Relaxed structures from a DFT study of an adatom of Fe on free-standing monolayer phosphorene

They can include metastable forms and reference structures, such as a clean host or a free molecule. Learned potentials proposed many of the starting structures, and made any amorphous part.

A slab (FeP144, charge -1, net moment 3 μB), relaxed in rev-vdW-DF2:
145
Lattice="19.8523 0 0 0 27.2467 0 0 0 18" pbc="T T F"
P 1.636 25.386 7.329
P 18.217 25.385 7.329
P 0 26.891 7.273
P 0 22.192 7.365
P 1.652 2.654 7.55
P 1.704 20.763 7.527
P 18.149 20.762 7.526
P 4.961 25.366 7.482
P 8.273 25.361 7.529
P 11.579 25.361 7.529
P 14.892 25.366 7.482
P 3.303 26.86 7.455
P 6.622 26.859 7.502
P 9.926 26.855 7.525
P 13.231 26.858 7.502
P 16.55 26.86 7.455
P 4.952 2.66 7.555
P 8.27 2.668 7.556
P 11.583 2.668 7.557
P 14.9 2.66 7.556
P 18.201 2.654 7.55
P 0 4.146 7.582
P 3.301 4.154 7.581
P 6.607 4.152 7.586
P 9.926 4.161 7.581
P 13.245 4.152 7.587
P 16.551 4.153 7.581
P 1.652 7.196 7.619
P 4.959 7.198 7.621
P 8.269 7.197 7.623
P 11.584 7.197 7.623
P 14.893 7.198 7.621
P 18.2 7.196 7.619
P 0 8.689 7.635
P 3.305 8.689 7.635
P 6.614 8.69 7.635
P 9.926 8.687 7.636
P 13.238 8.69 7.635
P 16.548 8.689 7.635
P 1.653 11.739 7.639
P 4.962 11.74 7.644
P 8.272 11.74 7.647
P 11.58 11.74 7.647
P 14.89 11.74 7.644
P 18.199 11.739 7.639
P 0 13.232 7.637
P 3.308 13.231 7.64
P 6.617 13.231 7.647
P 9.926 13.233 7.647
P 13.235 13.231 7.647
P 16.545 13.231 7.64
P 1.658 16.28 7.621
P 4.97 16.276 7.634
P 8.272 16.293 7.641
P 11.58 16.293 7.641
P 14.883 16.276 7.634
P 18.194 16.28 7.621
P 0 17.769 7.601
P 3.317 17.768 7.613
P 6.613 17.781 7.628
P 9.926 17.785 7.635
P 13.239 17.781 7.628
P 16.535 17.768 7.612
P 8.265 20.834 7.606
P 11.587 20.834 7.606
P 4.947 20.858 7.609
P 14.905 20.858 7.608
P 3.28 22.34 7.585
P 6.613 22.333 7.59
P 9.926 22.321 7.582
P 13.238 22.333 7.59
P 16.572 22.34 7.585
P 0 0.3 9.512
P 0 22.978 9.481
P 1.465 24.634 9.503
P 18.388 24.634 9.503
P 3.288 0.317 9.617
P 16.564 0.317 9.617
P 6.612 0.361 9.639
P 13.24 0.361 9.639
P 4.943 24.656 9.632
P 14.909 24.656 9.632
P 9.926 0.374 9.657
P 1.643 1.812 9.664
P 4.935 1.825 9.665
P 14.917 1.824 9.666
P 18.209 1.812 9.665
P 8.264 1.859 9.67
P 11.589 1.859 9.67
P 0 4.895 9.73
P 3.304 4.897 9.726
P 6.611 4.901 9.725
P 9.926 4.904 9.72
P 13.241 4.901 9.726
P 16.549 4.897 9.726
P 1.651 6.391 9.743
P 4.956 6.393 9.742
P 8.268 6.394 9.742
P 11.585 6.394 9.742
P 14.897 6.393 9.742
P 18.202 6.391 9.743
P 0 18.574 9.722
P 3.302 18.577 9.733
P 6.607 18.586 9.749
P 13.245 18.586 9.748
P 16.55 18.577 9.733
P 1.648 20.07 9.691
P 4.949 20.078 9.737
P 8.266 20.075 9.74
P 11.586 20.075 9.74
P 14.902 20.078 9.737
P 18.204 20.07 9.691
P 6.591 23.149 9.7
P 9.926 23.131 9.696
P 13.261 23.149 9.699
P 3.247 23.218 9.7
P 16.605 23.218 9.699
P 8.266 24.623 9.672
P 11.586 24.623 9.672
P 0 9.462 9.77
P 3.306 9.461 9.769
P 6.615 9.461 9.767
P 9.926 9.458 9.766
P 13.238 9.461 9.767
P 16.547 9.461 9.769
P 1.653 10.955 9.771
P 4.96 10.954 9.771
P 8.272 10.952 9.772
P 11.581 10.952 9.772
P 14.892 10.954 9.771
P 18.199 10.955 9.771
P 0 14.02 9.766
P 3.305 14.02 9.768
P 6.618 14.016 9.774
P 9.926 14.022 9.772
P 13.234 14.016 9.774
P 16.547 14.02 9.768
P 1.653 15.515 9.759
P 4.963 15.509 9.767
P 8.27 15.513 9.77
P 11.583 15.513 9.77
P 14.889 15.509 9.767
P 18.2 15.515 9.759
P 9.926 18.584 9.755
Fe 0 25.778 10.727

A slab (FeP256, charge -1, net moment 3 μB), relaxed in r2SCAN+rVV10:
257
Lattice="26.3023 0 0 0 36.6953 0 0 0 18" pbc="T T F"
P 1.627 34.832 7.338
P 24.675 34.832 7.338
P 0 36.316 7.284
P 0 31.573 7.388
P 1.688 30.16 7.55
P 24.615 30.16 7.55
P 4.931 34.818 7.485
P 8.223 34.813 7.54
P 18.08 34.813 7.54
P 21.371 34.818 7.485
P 3.282 36.287 7.461
P 6.582 36.288 7.512
P 9.866 36.283 7.548
P 16.436 36.283 7.547
P 19.721 36.288 7.512
P 23.02 36.287 7.461
P 1.639 2.707 7.574
P 4.921 2.715 7.578
P 8.215 2.723 7.583
P 11.506 2.725 7.586
P 14.797 2.725 7.587
P 18.088 2.722 7.583
P 21.382 2.715 7.578
P 24.663 2.707 7.574
P 0 4.178 7.617
P 3.278 4.183 7.618
P 6.564 4.185 7.621
P 9.859 4.194 7.618
P 13.151 4.195 7.618
P 16.443 4.194 7.618
P 19.738 4.185 7.621
P 23.025 4.183 7.618
P 8.207 30.226 7.631
P 11.504 30.218 7.634
P 14.799 30.218 7.634
P 18.095 30.226 7.631
P 4.914 30.252 7.63
P 21.389 30.251 7.631
P 3.259 31.711 7.591
P 6.569 31.704 7.602
P 9.859 31.689 7.601
P 13.151 31.685 7.604
P 16.444 31.688 7.601
P 19.733 31.704 7.602
P 23.044 31.71 7.591
P 11.509 34.812 7.559
P 14.793 34.812 7.56
P 13.151 36.283 7.557
P 1.641 7.302 7.699
P 4.926 7.305 7.699
P 8.214 7.307 7.698
P 11.505 7.31 7.697
P 14.797 7.31 7.697
P 18.088 7.307 7.699
P 21.376 7.305 7.699
P 24.661 7.302 7.698
P 0 8.772 7.737
P 3.283 8.773 7.737
P 6.569 8.775 7.735
P 9.859 8.776 7.733
P 13.151 8.778 7.732
P 16.444 8.776 7.733
P 19.733 8.775 7.735
P 23.02 8.773 7.737
P 1.647 25.619 7.713
P 4.936 25.619 7.725
P 8.217 25.632 7.733
P 11.506 25.633 7.735
P 14.796 25.633 7.735
P 18.086 25.632 7.733
P 21.367 25.619 7.725
P 24.655 25.619 7.713
P 0 27.085 7.666
P 3.293 27.087 7.679
P 6.57 27.098 7.694
P 9.861 27.101 7.703
P 13.151 27.101 7.704
P 16.442 27.101 7.703
P 19.732 27.098 7.693
P 23.009 27.087 7.679
P 1.642 11.887 7.796
P 4.929 11.887 7.796
P 8.217 11.888 7.796
P 11.506 11.888 7.796
P 14.796 11.888 7.796
P 18.086 11.888 7.796
P 21.374 11.887 7.796
P 24.66 11.887 7.796
P 0 13.356 7.818
P 3.285 13.356 7.818
P 6.572 13.356 7.818
P 9.861 13.356 7.817
P 13.151 13.356 7.817
P 16.441 13.356 7.817
P 19.73 13.356 7.818
P 23.017 13.356 7.818
P 1.643 16.464 7.838
P 4.93 16.465 7.839
P 8.218 16.466 7.84
P 11.507 16.466 7.84
P 14.796 16.466 7.84
P 18.084 16.466 7.839
P 21.372 16.465 7.839
P 24.659 16.465 7.838
P 0 17.933 7.836
P 3.286 17.933 7.837
P 6.574 17.934 7.838
P 9.862 17.934 7.839
P 13.151 17.934 7.839
P 16.44 17.934 7.839
P 19.729 17.934 7.838
P 23.016 17.933 7.837
P 1.644 21.041 7.809
P 4.931 21.042 7.812
P 8.219 21.044 7.814
P 11.507 21.046 7.816
P 14.795 21.046 7.816
P 18.083 21.044 7.814
P 21.371 21.042 7.812
P 24.659 21.041 7.809
P 0 22.509 7.782
P 3.287 22.51 7.785
P 6.575 22.511 7.792
P 9.862 22.514 7.793
P 13.151 22.514 7.794
P 16.44 22.514 7.793
P 19.727 22.511 7.791
P 23.015 22.51 7.785
P 0 0.309 9.502
P 0 32.411 9.465
P 1.46 34.04 9.484
P 24.843 34.04 9.484
P 3.27 0.341 9.59
P 23.032 0.341 9.59
P 6.568 0.381 9.617
P 9.859 0.399 9.644
P 16.443 0.399 9.643
P 19.735 0.381 9.617
P 1.631 1.805 9.645
P 4.904 1.824 9.646
P 21.398 1.824 9.646
P 24.671 1.805 9.645
P 8.208 34.025 9.646
P 18.094 34.024 9.647
P 4.908 34.057 9.598
P 21.395 34.057 9.598
P 13.151 0.404 9.651
P 8.206 1.857 9.656
P 11.503 1.869 9.664
P 14.799 1.869 9.664
P 18.097 1.857 9.657
P 0 4.949 9.738
P 3.282 4.951 9.736
P 6.569 4.958 9.734
P 9.86 4.965 9.73
P 13.151 4.967 9.73
P 16.442 4.964 9.73
P 19.734 4.958 9.733
P 23.02 4.951 9.736
P 0 27.967 9.736
P 3.279 27.972 9.749
P 23.024 27.972 9.748
P 1.636 29.441 9.687
P 4.916 29.448 9.733
P 8.209 29.443 9.738
P 11.504 29.441 9.743
P 14.799 29.44 9.743
P 18.093 29.443 9.738
P 21.386 29.448 9.733
P 24.666 29.441 9.687
P 9.85 32.549 9.677
P 13.151 32.542 9.681
P 16.453 32.549 9.676
P 3.224 32.643 9.662
P 6.544 32.575 9.671
P 19.759 32.575 9.671
P 23.078 32.643 9.662
P 11.504 34.01 9.66
P 14.799 34.01 9.66
P 1.64 6.421 9.773
P 4.923 6.425 9.77
P 8.212 6.429 9.768
P 11.505 6.434 9.767
P 14.798 6.434 9.767
P 18.09 6.429 9.768
P 21.379 6.425 9.771
P 24.663 6.421 9.773
P 3.285 9.554 9.849
P 6.572 9.555 9.845
P 9.861 9.556 9.843
P 13.151 9.556 9.842
P 16.441 9.556 9.843
P 19.731 9.555 9.845
P 23.017 9.554 9.849
P 1.642 24.847 9.829
P 4.93 24.844 9.837
P 8.215 24.846 9.841
P 11.506 24.847 9.842
P 14.796 24.847 9.842
P 18.087 24.846 9.841
P 21.372 24.843 9.837
P 24.66 24.847 9.829
P 6.561 27.979 9.764
P 9.856 27.974 9.774
P 13.151 27.973 9.776
P 16.447 27.974 9.774
P 19.741 27.978 9.764
P 0 9.554 9.851
P 1.642 11.025 9.876
P 4.928 11.025 9.875
P 8.216 11.025 9.873
P 11.506 11.026 9.872
P 14.797 11.026 9.872
P 18.086 11.025 9.873
P 21.374 11.025 9.875
P 24.66 11.025 9.876
P 0 14.161 9.921
P 3.286 14.161 9.92
P 6.573 14.161 9.919
P 9.862 14.161 9.917
P 13.151 14.16 9.917
P 16.44 14.161 9.917
P 19.729 14.161 9.919
P 23.016 14.161 9.92
P 1.643 15.632 9.93
P 4.93 15.632 9.929
P 8.218 15.631 9.928
P 11.507 15.631 9.927
P 14.796 15.631 9.927
P 18.085 15.631 9.928
P 21.373 15.632 9.929
P 24.659 15.632 9.93
P 0 18.77 9.926
P 3.286 18.77 9.927
P 6.574 18.77 9.927
P 9.863 18.77 9.927
P 13.151 18.77 9.926
P 16.44 18.77 9.927
P 19.729 18.77 9.927
P 23.016 18.77 9.927
P 1.643 20.242 9.914
P 4.93 20.241 9.915
P 8.218 20.24 9.915
P 11.507 20.241 9.915
P 14.796 20.241 9.915
P 18.084 20.24 9.915
P 21.373 20.241 9.915
P 24.659 20.242 9.914
P 0 23.376 9.86
P 3.284 23.376 9.862
P 6.574 23.373 9.869
P 9.861 23.378 9.869
P 13.151 23.378 9.87
P 16.441 23.378 9.869
P 19.729 23.373 9.869
P 23.018 23.376 9.862
Fe 0 35.221 10.716
